Relaxed structures: Pm-3m TmIn3(111) on Fd-3m LaMg2(111)

1 cell of TmIn3(111) on 1 of LaMg2(111), with [1-10] along [10-1]; the film is strained by −3.8% and −3.8% in the plane and +2.5% along its normal. The learned potential PET-MAD placed the film on the substrate, for up to three pairs of terminations. DFT then relaxed up to 6 Å on each side of the interface, with the rest of the substrate held and the rest of the film rigid, and the same atoms of each slab alone.

The interface (15 In, 6 La, 12 Mg and 5 Tm atoms), relaxed in r2SCAN+rVV10:
38
Lattice="6.1934 0 0 -3.0967 5.3637 0 0 0 40.32" pbc="T T F"
Mg 1.529 2.679 6.876
Mg 4.638 2.681 6.877
Mg -0.012 5.352 6.88
La 3.082 5.359 8.668
Mg -0.005 3.571 9.324
La 3.091 1.791 9.876
Mg 0 1.788 11.799
Mg -1.548 4.47 11.799
Mg 1.548 4.47 11.799
La 3.097 1.788 13.695
Mg 0 0 14.328
La -0.001 3.579 14.949
Mg 1.568 0.901 16.846
Mg 3.105 3.563 16.847
Mg 4.634 0.906 16.857
La 0.019 3.573 18.93
Mg 3.07 1.813 19.46
La -3.071 5.358 19.825
In -1.443 2.605 21.898
In 0.129 5.329 21.898
Tm 1.636 2.644 22.521
In -2.891 5.258 22.853
In -0.235 3.726 24.895
Tm 4.487 0.999 25.032
In 1.416 1.048 25.267
In 2.91 3.635 25.266
In -0.076 1.846 27.836
In 3.023 1.843 27.832
Tm -1.623 4.526 27.834
In 1.474 4.528 27.836
Tm 1.475 2.737 30.471
In 3.003 0.047 30.575
In 6.131 0.049 30.573
In 4.568 2.759 30.58
Tm 4.568 0.95 33.154
In 1.475 0.941 33.421
In -0.078 3.631 33.422
In 3.019 3.631 33.426

The strained slab of Pm-3m TmIn3(111) alone (15 In and 5 Tm atoms), relaxed in r2SCAN+rVV10:
20
Lattice="6.1934 0 0 -3.0967 5.3637 0 0 0 25.6" pbc="T T F"
In 3.019 0.042 7.216
In 6.114 0.062 7.216
In 4.583 2.754 7.212
Tm 1.482 2.736 7.596
In 1.508 0.908 10.077
In -0.063 3.628 10.11
In 3.079 3.628 10.077
Tm 4.602 0.935 10.176
In -0.053 1.835 12.809
In 3.046 1.833 12.806
Tm -1.599 4.516 12.808
In 1.498 4.518 12.809
Tm 1.499 2.727 15.444
In 3.027 0.037 15.548
In 6.154 0.038 15.547
In 4.591 2.749 15.553
Tm 4.592 0.939 18.128
In 1.498 0.93 18.395
In -0.055 3.62 18.395
In 3.043 3.621 18.399

The interface (15 In, 6 La, 12 Mg and 5 Tm atoms), relaxed in r2SCAN+rVV10:
38
Lattice="6.1934 0 0 -3.0967 5.3637 0 0 0 40.32" pbc="T T F"
La 3.088 5.355 6.98
Mg -0.007 3.571 7.304
La 3.099 1.789 8.074
Mg 0.001 1.787 9.916
Mg -1.55 4.466 9.922
Mg 1.547 4.468 9.917
La 3.097 1.788 11.801
Mg 0 0 12.433
La 0 3.576 13.065
Mg 1.548 0.894 14.961
Mg 4.645 0.894 14.961
Mg 3.097 3.576 14.961
La -0.002 3.592 16.788
Mg 3.094 1.792 17.441
La 3.085 5.336 18.197
Mg -1.52 2.659 19.836
Mg 1.507 2.662 19.835
Mg -0.006 5.324 19.914
In -1.603 4.416 22.265
In 1.596 4.415 22.269
In 3.092 1.732 22.388
Tm -0.002 1.728 22.576
In 1.57 0.867 25.136
In 4.654 0.873 25.132
In 0.014 3.579 25.088
Tm 3.107 3.56 25.077
In -1.524 2.654 27.8
In 1.575 2.652 27.797
In -3.073 5.334 27.8
Tm 0.026 5.335 27.799
Tm 0.027 1.759 30.435
In 3.121 1.738 30.54
In -1.51 4.447 30.538
In 1.555 4.449 30.544
Tm 3.122 3.544 33.119
In 1.583 0.861 33.386
In 4.67 0.861 33.386
In 0.025 3.543 33.39
